Relaxed structures from a DFT study of interstitial H near the interface of Hf0.5Zr0.5O2/SiO2 on Si(001)

They can include metastable forms and reference structures, such as a clean host or a free molecule. Learned potentials proposed many of the starting structures, and made any amorphous part.

A periodic cell (H5Hf17O130Si122Zr16, net moment 1 μB), relaxed in r2SCAN:
290
Lattice="10.8885 0 0 0 10.8885 0 1.0861 -0.355 38.0228" pbc="T T T"
O 2.863 2.723 0.144
O 8.318 8.109 0.194
Si 4.042 3.847 0.3
Si 9.464 9.264 0.255
Si 1.598 1.729 0.427
Si 2.01 7.051 0.38
Si 4.111 9.388 0.426
Si 7.206 6.965 0.504
Si 7.517 1.811 0.617
Si 9.189 3.583 0.622
Si 0.247 8.15 1.544
Si 2.834 0.051 1.624
Si 8.496 0.014 1.723
Si 5.676 2.788 1.685
Si 3.035 5.464 1.724
Si 5.64 8.194 1.749
Si 8.316 5.389 1.813
Si 0.112 2.766 1.863
Si 4.274 1.376 2.994
Si 9.794 6.8 3.008
Si 1.534 9.531 3.007
Si 1.57 4.16 3.08
Si 4.349 6.804 3.136
Si 7.042 9.572 3.055
Si 9.793 1.294 3.203
Si 6.935 4.112 3.181
Si 5.638 0.026 4.396
Si 2.934 2.741 4.391
Si 0.223 5.493 4.45
Si 2.918 8.19 4.395
Si 8.411 8.169 4.381
Si 8.358 2.706 4.453
Si 0.265 10.838 4.505
Si 5.65 5.474 4.551
Si 1.613 1.375 5.803
Si 6.988 1.364 5.795
Si 4.257 4.084 5.816
Si 9.742 4.094 5.787
Si 1.576 6.847 5.795
Si 7.065 6.842 5.82
Si 4.291 9.543 5.775
Si 9.741 9.501 5.808
Si 8.368 -0.001 7.129
Si 0.221 2.731 7.147
Si 2.959 0.02 7.173
Si 5.644 2.732 7.152
Si 2.916 5.474 7.15
Si 8.4 5.452 7.176
Si 0.212 8.161 7.177
Si 5.668 8.195 7.154
Si 4.321 1.382 8.539
Si 9.723 1.364 8.492
Si 1.568 4.118 8.509
Si 7.006 4.085 8.513
Si 4.301 6.811 8.508
Si 1.576 9.531 8.514
Si 7.034 9.55 8.522
Si 9.751 6.81 8.553
Si 11.063 -0.018 9.846
Si 5.7 0.03 9.887
Si 8.354 2.71 9.869
Si 2.961 2.787 9.855
Si 5.656 5.448 9.879
Si 11.103 5.446 9.904
Si 2.957 8.183 9.873
Si 8.374 8.18 9.896
Si 1.568 1.382 11.093
Si 9.689 4.086 11.216
Si 1.591 6.825 11.236
Si 6.995 6.819 11.243
Si 4.358 9.54 11.215
Si 7.034 1.363 11.307
Si 4.324 4.108 11.292
Si 9.713 9.54 11.287
Si 2.972 0.087 12.424
Si 11.066 2.657 12.455
Si 2.972 5.519 12.623
Si 8.344 5.463 12.598
Si 5.686 8.187 12.649
Si 11.117 8.177 12.601
Si 8.336 -0.035 12.718
Si 5.685 2.733 12.68
Si 1.537 4.044 13.728
Si 1.673 9.611 13.773
Si 4.287 1.313 13.952
Si 9.791 1.327 13.954
Si 9.739 6.818 13.953
Si 7.017 4.125 14.057
Si 4.258 6.926 14.066
Si 7.007 9.486 14.176
Si 2.633 2.522 15.086
Si 10.949 5.187 15.094
Si 0.565 0.188 15.196
Si 8.735 2.973 15.216
Si 3.283 8.777 15.25
Si 5.85 5.775 15.335
Si 5.1 10.404 15.266
Si 8.247 7.851 15.481
O 1.574 1.398 15.629
O 9.856 4.087 15.698
O 7.066 6.77 15.787
H 0.86 5.816 16.167
O 3.068 3.34 16.419
O 8.182 2.199 16.544
O 11.212 10.257 16.598
H 5.378 -0.048 16.665
O 5.093 5.438 16.737
O 2.496 8.653 16.714
O 8.922 8.114 16.961
Si 1.295 9.367 17.572
O 6.493 3.609 17.888
Si 7.858 2.748 18.035
Si 2.597 3.386 17.97
O 10.036 5.923 17.973
O 1.072 3.981 18.079
Si 5.308 4.68 18.141
Si 9.79 7.511 18.206
O 11.23 8.251 18.249
O 9.232 3.487 18.525
O 2.688 1.899 18.571
Si 10.51 4.513 18.647
O 3.829 4.218 18.652
O 1.985 10.263 18.727
O 7.411 1.552 18.996
O 5.922 5.614 19.311
Si 2.092 0.772 19.552
O 8.997 7.731 19.63
O 0.591 1.288 19.914
O 6.659 10.1 19.973
O 10.746 4.792 20.212
Si 7.536 0.564 20.258
O 9.139 0.278 20.38
Si 6.38 5.236 20.822
O 2.965 0.613 20.894
Si 10.381 1.046 21.048
O 7.834 4.596 21.071
Si 9.208 8.02 21.221
Hf 6 8.837 21.321
O 5.308 4.181 21.466
O 6.366 6.702 21.531
O 10.407 8.975 21.519
O 7.126 1.212 21.668
O 3.283 5.771 21.714
Zr 9.73 4.498 21.826
O 10.023 2.436 21.878
O 4.148 8.256 21.924
O 7.873 8.619 22.037
O 9.35 6.634 22.109
O 2.873 3.168 22.198
Si 3.922 4.38 22.241
O 1.551 7.682 22.183
O 10.988 0.296 22.354
Si 3.026 7.197 22.414
O 5.424 10.292 22.587
Hf 3.183 1.068 22.816
Zr 0.688 9.246 23.12
O 11.306 4.827 23.155
O 2.568 9.991 23.279
Zr 7.585 6.664 23.37
Hf 6.605 0.871 23.556
O 4.95 1.979 23.562
O 1.593 1.835 23.748
O 3.865 4.602 23.902
O 6.46 5.031 23.879
Hf 10.434 1.575 23.95
O 8.42 2.009 24.023
O 8.858 4.897 23.966
O 3.339 7.215 24.088
O 5.877 7.628 24.094
Hf 1.859 3.85 24.185
Zr 4.432 9.225 24.157
O 11.472 7.873 24.708
O 10.631 -0.218 24.784
Zr 10.441 6.053 24.755
O 8.727 7.496 24.83
O 6.277 10.164 24.909
O 3.754 0.332 25.028
Hf 5.035 5.953 25.046
Zr 7.498 3.628 25.074
O 10.981 3.116 25.268
O 1.396 5.514 25.482
O 6.591 1.7 25.573
Zr 4.498 2.2 25.753
O 2.662 3.082 25.94
O 5.592 4.08 26.049
Hf 2.146 7.364 26.056
O 3.72 8.784 26.077
O 6.7 6.334 26.381
O 9.797 6.035 26.65
O 3.754 6.078 26.578
O 8.637 9.777 26.585
Zr 6.817 -0.203 26.787
Hf 8.304 7.632 26.827
Hf 10.542 10.469 26.817
O 1.449 0.831 26.936
O 1.264 9.156 26.929
Zr 3.064 10.546 26.936
O 8.002 3.766 26.99
O 9.938 1.509 27.096
Hf 0.926 2.768 27.146
O 4.818 0.825 27.432
O 6.527 8.84 27.645
Zr 6.484 4.961 27.937
O 1.845 6.879 28.094
O 9.962 7.963 28.104
O 7.329 1.16 28.259
O 10.405 3.952 28.27
Hf 8.898 2.53 28.434
O 2.241 3.779 28.378
O 4.89 3.726 28.606
Zr 3.35 5.502 28.552
O 8.041 6.19 28.609
Hf 9.978 5.906 28.772
O 5.199 6.451 28.929
O 10.609 10.376 28.941
Zr 11.716 8.546 29.04
O 2.777 9.705 28.954
Zr 5.596 1.859 29.203
O 0.892 1.892 29.468
O 7.31 3.511 29.5
Hf 5.775 8.362 29.458
O 5.429 10.496 29.801
O 3.717 1.505 29.934
Hf 2.362 2.985 30.246
O 11.065 6.953 30.204
O 9.228 1.892 30.384
O 2.835 5.138 30.45
O 7.382 8.204 30.466
Hf 3.593 10.366 30.59
Zr 10.9 0.516 30.654
O 9.549 4.672 30.835
O 4.408 8.473 30.987
O 0.886 9.38 30.99
O 5.895 2.429 31.401
Zr 7.953 3.328 31.403
O 1.994 0.853 31.688
O 1.056 3.649 31.748
Si 10.591 4.477 32.048
Si 7.735 8.341 32.024
O 3.529 3.405 32.098
O 7.062 4.95 32.166
Hf 11.176 7.843 32.2
O 9.179 7.758 32.293
H 6.864 1.307 32.383
O 2.38 7.225 32.354
O 7.583 9.897 32.45
O 9.991 0.198 32.5
Zr 2.508 5.185 32.549
Si 4.814 2.626 32.612
O 7.743 1.55 32.728
O 11.229 5.788 32.723
O 3.241 9.849 32.805
O 6.507 7.593 32.866
O 4.262 1.152 33.032
O 4.724 5.951 33.046
Hf 4.056 7.964 33.029
Si 8.543 0.116 33.124
Si 2.758 0.479 33.089
O 9.745 3.554 33.141
Si 6.363 5.947 33.203
O 5.438 3.336 33.945
O 11.156 8.719 33.998
O 1.925 0.779 34.407
O 2.443 5.207 34.52
O 7.177 5.821 34.61
O 8.29 0.029 34.722
Si 9.981 3.427 34.806
O 3.416 7.631 34.9
O 11.501 2.877 35.158
O 8.776 2.487 35.304
O 9.248 7.456 35.334
O 3.482 2.55 35.424
O 9.626 4.897 35.358
Si 10.745 8.137 35.436
Si 1.954 1.953 35.534
Si 5.108 2.8 35.47
Si 2.446 6.472 35.53
O 6.197 1.56 35.584
Si 8.481 6.049 35.568
Si 7.805 1.242 35.691
O 11.821 6.988 35.806
O 5.461 3.793 36.713
O 10.798 9.226 36.676
O 1.867 1.271 37.001
O 2.871 5.906 36.995
O 7.874 5.98 37.072
O 8.137 0.821 37.193
H 5.845 9.607 37.238
H 10.737 3.636 37.303
O 4.115 7.898 37.968

A periodic cell (H5Hf17O130Si122Zr16, charge -1), relaxed in r2SCAN:
290
Lattice="10.8885 0 0 0 10.8885 0 1.0861 -0.355 38.0228" pbc="T T T"
O 2.85 2.727 0.187
O 8.316 8.118 0.226
Si 4.025 3.857 0.317
Si 9.459 9.276 0.262
Si 1.583 1.726 0.415
Si 2.007 7.047 0.359
Si 4.109 9.392 0.421
Si 7.21 6.959 0.492
Si 7.507 1.805 0.558
Si 9.183 3.583 0.598
Si 0.245 8.148 1.534
Si 2.827 0.052 1.619
Si 8.48 0.027 1.713
Si 5.677 2.782 1.665
Si 3.019 5.47 1.731
Si 5.637 8.188 1.739
Si 8.314 5.382 1.806
Si 0.096 2.763 1.853
Si 4.273 1.377 2.983
Si 9.791 6.797 2.998
Si 1.531 9.527 3
Si 7.034 9.573 3.044
Si 1.555 4.157 3.075
Si 4.341 6.808 3.133
Si 9.779 1.297 3.197
Si 6.931 4.104 3.169
Si 5.63 0.024 4.389
Si 2.929 2.74 4.38
Si 0.214 5.491 4.447
Si 2.913 8.192 4.394
Si 8.406 8.169 4.369
Si 8.35 2.707 4.452
Si 5.645 5.47 4.539
Si 0.257 10.837 4.494
Si 1.606 1.373 5.793
Si 6.981 1.361 5.791
Si 4.251 4.083 5.808
Si 9.734 4.094 5.785
Si 1.57 6.845 5.79
Si 7.059 6.84 5.809
Si 4.286 9.544 5.773
Si 9.736 9.5 5.8
Si 8.363 -0.003 7.124
Si 0.216 2.729 7.141
Si 5.637 2.731 7.147
Si 2.911 5.473 7.145
Si 5.664 8.192 7.147
Si 2.951 0.021 7.168
Si 8.392 5.453 7.173
Si 0.206 8.161 7.171
Si 4.314 1.382 8.536
Si 9.718 1.362 8.487
Si 1.563 4.116 8.505
Si 7 4.084 8.509
Si 4.296 6.81 8.503
Si 9.745 6.809 8.549
Si 1.571 9.53 8.51
Si 7.029 9.548 8.517
Si 11.058 -0.019 9.844
Si 5.695 0.028 9.882
Si 8.349 2.709 9.865
Si 2.956 2.786 9.853
Si 5.65 5.447 9.876
Si 11.098 5.444 9.9
Si 2.952 8.182 9.869
Si 8.369 8.178 9.894
Si 1.563 1.382 11.092
Si 9.685 4.084 11.214
Si 1.587 6.822 11.233
Si 6.991 6.815 11.241
Si 4.354 9.538 11.213
Si 7.029 1.362 11.303
Si 4.319 4.107 11.291
Si 9.708 9.539 11.284
Si 2.968 0.087 12.422
Si 11.063 2.657 12.456
Si 2.967 5.518 12.624
Si 8.339 5.459 12.598
Si 5.681 8.184 12.648
Si 11.112 8.175 12.597
Si 8.332 -0.035 12.715
Si 5.681 2.732 12.679
Si 1.534 4.044 13.733
Si 1.67 9.608 13.769
Si 4.282 1.313 13.951
Si 9.786 1.326 13.953
Si 9.735 6.816 13.95
Si 7.013 4.121 14.06
Si 4.257 6.923 14.068
Si 7.004 9.483 14.173
Si 2.63 2.521 15.092
Si 10.942 5.187 15.096
Si 0.56 0.184 15.191
Si 8.73 2.966 15.222
Si 3.282 8.777 15.246
Si 5.848 5.77 15.341
Si 5.098 10.404 15.262
Si 8.246 7.85 15.48
O 1.57 1.393 15.623
O 9.849 4.086 15.694
O 7.063 6.769 15.783
H 0.849 5.82 16.169
O 3.064 3.327 16.43
O 8.186 2.188 16.549
O 11.209 10.252 16.591
H 5.375 -0.05 16.661
O 5.096 5.427 16.742
O 2.497 8.658 16.709
O 8.924 8.116 16.954
Si 1.296 9.37 17.571
O 6.481 3.581 17.878
Si 7.857 2.738 18.044
Si 2.587 3.387 17.981
O 10.026 5.928 17.981
O 1.064 3.991 18.069
Si 5.312 4.667 18.15
Si 9.789 7.519 18.21
O 11.235 8.246 18.238
O 9.227 3.493 18.517
O 2.661 1.905 18.593
O 3.826 4.215 18.654
Si 10.504 4.518 18.657
O 1.984 10.269 18.719
O 7.423 1.54 19.006
O 5.945 5.594 19.308
Si 2.072 0.767 19.57
O 9.002 7.77 19.625
O 11.451 1.259 19.924
O 6.637 10.11 20.012
O 10.755 4.789 20.215
Si 7.513 0.576 20.296
O 9.111 0.284 20.448
Si 6.399 5.239 20.832
O 2.946 0.601 20.906
Si 10.373 1.044 21.09
O 7.85 4.585 21.072
Si 9.219 8.043 21.222
Hf 5.997 8.844 21.372
O 5.307 4.195 21.46
O 6.397 6.722 21.504
O 10.427 8.983 21.526
O 7.071 1.246 21.683
O 3.277 5.776 21.693
Zr 9.75 4.502 21.85
O 10.039 2.445 21.901
O 4.138 8.259 21.883
O 9.353 6.641 22.076
O 7.892 8.643 22.052
O 2.887 3.155 22.191
Si 3.914 4.386 22.231
O 1.553 7.684 22.196
O 10.997 0.296 22.386
Si 3.031 7.2 22.407
O 5.366 10.334 22.613
Hf 3.188 1.064 22.83
O 11.336 4.815 23.172
Zr 0.691 9.237 23.155
O 2.575 9.987 23.314
Zr 7.621 6.694 23.373
Hf 6.583 0.883 23.588
O 4.913 1.991 23.628
O 1.612 1.826 23.761
O 6.482 5.065 23.81
O 3.856 4.625 23.883
O 8.887 4.904 23.944
Hf 10.451 1.56 24.006
O 8.431 1.984 24.022
O 5.891 7.67 24.04
O 3.367 7.226 24.078
Hf 1.875 3.835 24.222
Zr 4.432 9.237 24.183
O 11.509 7.841 24.727
Zr 10.461 6.034 24.801
O 8.776 7.492 24.827
O 10.644 10.64 24.798
O 6.272 10.168 24.912
Zr 7.525 3.641 25.026
Hf 5.058 5.965 25.004
O 3.739 0.345 25.104
O 11.019 3.098 25.3
O 1.429 5.483 25.513
O 6.593 1.7 25.572
Zr 4.57 2.229 25.852
O 5.614 4.057 25.921
O 2.723 3.033 25.961
Hf 2.177 7.316 26.093
O 3.731 8.77 26.096
O 6.735 6.3 26.299
O 3.805 6.046 26.56
O 8.644 9.757 26.587
O 9.817 6.01 26.668
Hf 8.321 7.596 26.843
Zr 6.823 10.636 26.817
O 1.485 0.787 26.888
O 8.046 3.78 26.904
O 1.277 9.116 26.941
Hf 10.544 10.448 26.853
Zr 3.037 10.474 26.986
O 9.976 1.487 27.106
Hf 0.95 2.727 27.226
O 4.742 0.838 27.41
O 6.549 8.77 27.617
Zr 6.498 4.914 27.893
O 7.337 1.163 28.145
O 1.94 6.876 28.13
O 9.968 7.923 28.13
O 10.416 3.937 28.255
Hf 8.887 2.528 28.432
O 4.91 3.653 28.403
O 2.251 3.762 28.422
Zr 3.399 5.442 28.573
O 8.012 6.215 28.565
Hf 9.931 5.854 28.854
O 5.242 6.385 28.901
O 10.614 10.343 28.936
O 2.751 9.72 28.968
Zr 11.712 8.507 29.069
Zr 5.697 1.864 29.346
O 0.986 1.823 29.392
O 7.295 3.54 29.377
Hf 5.816 8.295 29.454
O 5.434 10.404 29.678
O 3.786 1.475 30.012
O 11.077 6.913 30.217
O 9.372 1.964 30.321
Hf 2.379 2.918 30.299
H 7.126 1.444 30.506
O 3.03 5.032 30.492
O 7.412 8.192 30.472
Hf 3.656 10.339 30.583
Zr 10.884 0.51 30.664
O 9.456 4.716 30.769
O 4.423 8.422 30.949
O 11.752 9.359 30.994
O 5.63 2.88 31.348
Zr 7.785 3.146 31.409
O 0.966 3.743 31.577
O 1.977 0.859 31.695
Si 10.484 4.508 31.978
Si 7.691 8.414 32.044
O 7.133 4.947 32.188
Hf 11.136 7.867 32.23
O 3.27 3.309 32.348
O 2.362 7.227 32.334
O 9.155 7.881 32.34
O 9.803 0.147 32.356
O 7.403 9.957 32.414
Zr 2.396 5.183 32.523
Si 4.731 2.715 32.666
O 11.148 5.802 32.7
O 7.684 1.719 32.794
O 3.294 9.86 32.758
O 6.491 7.594 32.859
Si 8.333 0.263 33.015
O 4.32 1.164 33.01
O 4.736 5.942 33.04
Hf 4.067 7.922 33.004
Si 2.814 0.496 33.067
O 9.78 3.555 33.125
Si 6.387 5.928 33.18
O 5.382 3.412 33.994
O 11.205 8.725 34.03
O 1.983 0.77 34.4
O 2.391 5.239 34.501
O 8.227 0.066 34.648
O 7.178 5.857 34.62
Si 9.991 3.434 34.77
O 3.414 7.644 34.888
O 11.511 2.867 35.151
O 8.809 2.512 35.35
O 9.649 4.909 35.339
O 9.268 7.467 35.355
Si 1.96 1.948 35.52
O 3.478 2.561 35.48
Si 5.098 2.842 35.495
Si 8.497 6.053 35.547
Si 2.445 6.49 35.516
Si 10.757 8.154 35.456
Si 7.802 1.268 35.636
O 6.195 1.625 35.631
O 11.837 7.023 35.872
O 10.787 9.251 36.696
O 5.429 3.838 36.752
O 1.857 1.26 36.998
O 2.895 5.904 36.978
O 8.142 0.803 37.147
O 7.903 5.972 37.067
H 5.847 9.614 37.239
H 10.762 3.663 37.299
O 4.111 7.904 37.975

A periodic cell (H5Hf17O130Si122Zr16, charge -1), relaxed in r2SCAN:
290
Lattice="10.8885 0 0 0 10.8885 0 1.0861 -0.355 38.0228" pbc="T T T"
O 2.887 2.788 0.15
O 8.324 8.134 0.22
Si 4.043 3.938 0.268
Si 9.466 9.292 0.257
Si 1.635 1.769 0.356
Si 2.018 7.08 0.381
Si 4.131 9.409 0.411
Si 7.224 6.97 0.49
Si 7.532 1.824 0.567
Si 9.21 3.6 0.588
Si 0.257 8.183 1.539
Si 2.855 0.089 1.588
Si 5.691 2.832 1.625
Si 8.501 0.046 1.718
Si 3.039 5.501 1.738
Si 5.655 8.206 1.735
Si 0.134 2.773 1.818
Si 8.343 5.401 1.798
Si 4.298 1.416 2.955
Si 9.809 6.821 2.996
Si 1.556 9.569 2.984
Si 7.051 9.591 3.041
Si 1.574 4.174 3.061
Si 4.361 6.835 3.136
Si 9.813 1.321 3.183
Si 6.95 4.125 3.152
Si 5.646 0.055 4.371
Si 8.373 2.728 4.434
Si 2.949 2.762 4.367
Si 0.233 5.508 4.437
Si 2.93 8.223 4.384
Si 8.423 8.189 4.367
Si 0.281 -0.025 4.488
Si 5.669 5.49 4.532
Si 1.629 1.398 5.787
Si 7.003 1.383 5.776
Si 4.271 4.103 5.798
Si 9.75 4.115 5.776
Si 1.588 6.868 5.778
Si 7.077 6.86 5.806
Si 9.757 9.522 5.792
Si 4.304 9.574 5.762
Si 8.38 0.017 7.114
Si 5.656 2.75 7.137
Si 0.232 2.751 7.133
Si 2.929 5.494 7.134
Si 5.678 8.216 7.138
Si 2.969 0.043 7.164
Si 8.409 5.471 7.168
Si 0.223 8.179 7.163
Si 4.332 1.402 8.53
Si 9.734 1.382 8.48
Si 1.579 4.137 8.496
Si 7.015 4.102 8.503
Si 4.312 6.831 8.496
Si 9.762 6.829 8.543
Si 1.587 9.549 8.503
Si 7.045 9.568 8.509
Si 11.072 -0.002 9.838
Si 2.97 2.805 9.846
Si 5.71 0.045 9.877
Si 8.363 2.726 9.859
Si 5.663 5.465 9.87
Si 11.113 5.461 9.894
Si 2.965 8.199 9.864
Si 8.383 8.195 9.887
Si 1.575 1.4 11.086
Si 9.698 4.101 11.21
Si 1.6 6.839 11.229
Si 7.004 6.832 11.236
Si 4.368 9.555 11.208
Si 7.042 1.378 11.299
Si 4.332 4.125 11.286
Si 9.721 9.555 11.279
Si 2.979 0.103 12.417
Si 11.073 2.672 12.453
Si 2.977 5.532 12.622
Si 8.35 5.473 12.595
Si 5.692 8.199 12.645
Si 11.122 8.189 12.594
Si 8.343 -0.021 12.711
Si 5.691 2.747 12.675
Si 1.542 4.058 13.733
Si 1.681 9.623 13.763
Si 4.291 1.329 13.948
Si 9.795 1.34 13.951
Si 9.745 6.829 13.95
Si 7.024 4.135 14.057
Si 4.266 6.937 14.065
Si 7.014 9.498 14.171
Si 2.636 2.533 15.09
Si 10.949 5.197 15.097
Si 0.568 0.195 15.186
Si 8.736 2.977 15.225
Si 3.289 8.79 15.243
Si 5.855 5.782 15.34
Si 5.107 10.417 15.259
Si 8.252 7.862 15.479
O 1.578 1.403 15.623
O 9.856 4.096 15.698
O 7.069 6.782 15.783
H 0.854 5.829 16.173
O 3.064 3.338 16.432
O 8.188 2.2 16.553
O 11.213 10.261 16.586
H 5.383 -0.036 16.658
O 5.105 5.437 16.742
O 2.501 8.668 16.705
O 8.926 8.126 16.957
Si 1.298 9.378 17.565
O 6.478 3.585 17.887
Si 7.855 2.744 18.048
Si 2.587 3.396 17.983
O 10.029 5.937 17.987
O 1.064 3.998 18.078
Si 5.312 4.675 18.15
Si 9.791 7.527 18.211
O 11.236 8.258 18.238
O 9.224 3.501 18.524
O 2.665 1.916 18.599
O 3.824 4.228 18.654
Si 10.502 4.525 18.661
O 1.984 10.278 18.716
O 7.423 1.548 19.017
O 5.941 5.6 19.314
Si 2.069 0.774 19.568
O 9.002 7.774 19.628
O 11.446 1.268 19.915
O 6.627 10.115 20.021
O 10.747 4.793 20.223
Si 7.508 0.579 20.304
O 9.107 0.284 20.453
Si 6.386 5.24 20.838
O 2.937 0.603 20.909
Si 10.373 1.047 21.084
O 7.837 4.586 21.082
Si 9.208 8.043 21.227
Hf 5.984 8.845 21.377
O 5.293 4.196 21.466
O 6.382 6.721 21.515
O 10.412 8.987 21.539
O 7.068 1.238 21.698
O 3.264 5.777 21.706
O 10.031 2.444 21.901
Zr 9.738 4.505 21.852
O 4.127 8.257 21.892
O 9.343 6.642 22.083
O 7.88 8.64 22.055
O 2.875 3.152 22.198
Si 3.899 4.385 22.236
O 1.539 7.68 22.209
O 11.011 0.304 22.374
Si 3.019 7.202 22.419
O 5.372 10.32 22.637
Hf 3.17 1.06 22.834
O 11.322 4.814 23.18
Zr 0.68 9.241 23.159
O 2.568 9.982 23.313
Zr 7.605 6.695 23.378
Hf 6.584 0.875 23.605
O 4.908 1.979 23.631
O 1.601 1.827 23.771
O 6.47 5.065 23.818
O 3.842 4.621 23.89
Hf 10.437 1.566 23.994
O 8.417 1.995 24.023
O 8.872 4.908 23.953
O 3.354 7.227 24.093
O 5.879 7.667 24.064
Hf 1.859 3.834 24.235
Zr 4.416 9.242 24.208
O 11.499 7.844 24.737
Zr 10.45 6.039 24.801
O 8.762 7.497 24.831
O 10.621 10.638 24.774
Zr 7.511 3.645 25.037
Hf 5.039 5.958 25.011
O 6.251 10.17 24.953
O 3.715 0.34 25.107
O 10.999 3.095 25.301
O 1.415 5.484 25.524
O 6.592 1.701 25.588
Zr 4.55 2.215 25.823
O 5.597 4.054 25.915
O 2.708 3.027 25.972
Hf 2.17 7.315 26.103
O 3.721 8.775 26.124
O 6.727 6.289 26.316
O 3.8 6.036 26.58
O 8.623 9.757 26.593
O 9.792 6.001 26.664
Hf 8.316 7.599 26.844
Hf 10.527 10.449 26.831
O 1.461 0.784 26.898
O 8 3.769 26.936
O 1.266 9.111 26.947
Zr 6.797 10.627 26.856
Zr 3.01 10.464 27.039
O 9.921 1.481 27.081
Hf 0.919 2.72 27.235
O 4.75 0.83 27.383
O 6.556 8.747 27.636
Zr 6.487 4.936 27.897
O 1.927 6.866 28.141
O 9.947 7.9 28.134
O 7.287 1.164 28.224
O 10.373 3.943 28.246
Hf 8.872 2.527 28.434
O 4.905 3.612 28.363
O 2.215 3.748 28.431
Zr 3.347 5.424 28.593
O 7.993 6.198 28.592
Hf 9.927 5.855 28.852
O 5.215 6.364 28.936
O 10.569 10.326 28.881
O 2.73 9.737 29.009
Zr 11.687 8.511 29.081
Zr 5.617 1.921 29.261
O 11.712 1.878 29.369
O 7.274 3.507 29.437
Hf 5.842 8.26 29.479
O 5.499 10.419 29.64
O 3.701 1.475 29.801
O 11.079 6.874 30.207
O 9.174 1.873 30.328
Hf 2.314 2.849 30.317
O 3.074 4.908 30.498
O 7.417 8.157 30.519
Zr 10.756 0.47 30.638
Hf 3.773 10.383 30.596
O 9.54 4.667 30.805
O 4.5 8.483 31.002
O 11.582 9.33 30.968
O 5.824 2.494 31.304
Zr 7.869 3.27 31.48
O 1.682 0.919 31.619
O 1.056 3.714 31.708
Si 10.577 4.517 32.033
O 7.077 4.998 32.128
Si 7.683 8.378 32.102
O 4.059 0.792 32.304
O 3.493 3.153 32.349
O 2.39 7.098 32.265
Hf 11.138 7.819 32.25
O 9.806 0.098 32.396
O 9.151 7.833 32.379
O 7.408 9.94 32.433
Zr 2.615 5.049 32.595
O 7.803 1.745 32.729
Si 4.917 2.352 32.724
O 2.861 9.686 32.69
O 11.189 5.8 32.767
Si 2.57 0.379 32.886
O 6.475 7.571 32.914
Si 8.337 0.257 33.032
O 4.683 5.957 33.02
Hf 3.964 7.942 33.003
O 9.786 3.578 33.138
Si 6.332 5.898 33.216
H 5.515 1.4 33.676
O 5.462 3.612 33.92
O 11.209 8.7 34.036
O 2.062 0.837 34.318
O 2.422 5.211 34.55
O 7.193 5.806 34.614
O 8.156 0.102 34.656
Si 10.069 3.455 34.779
O 3.368 7.642 34.899
O 11.612 2.931 35.101
Si 2.071 2.009 35.446
O 8.959 2.47 35.37
O 3.59 2.601 35.389
Si 5.196 3.021 35.413
O 9.668 4.913 35.354
O 9.251 7.469 35.356
Si 8.502 6.044 35.55
Si 2.423 6.479 35.545
Si 10.748 8.139 35.46
Si 7.858 1.32 35.672
O 6.32 1.853 35.729
O 11.805 6.988 35.881
O 5.398 4.006 36.721
O 10.797 9.25 36.687
O 1.949 1.309 36.918
O 2.877 5.923 37.013
O 7.907 5.975 37.07
O 8.2 0.79 37.16
H 5.873 9.616 37.224
H 10.788 3.672 37.286
O 4.125 7.925 37.971
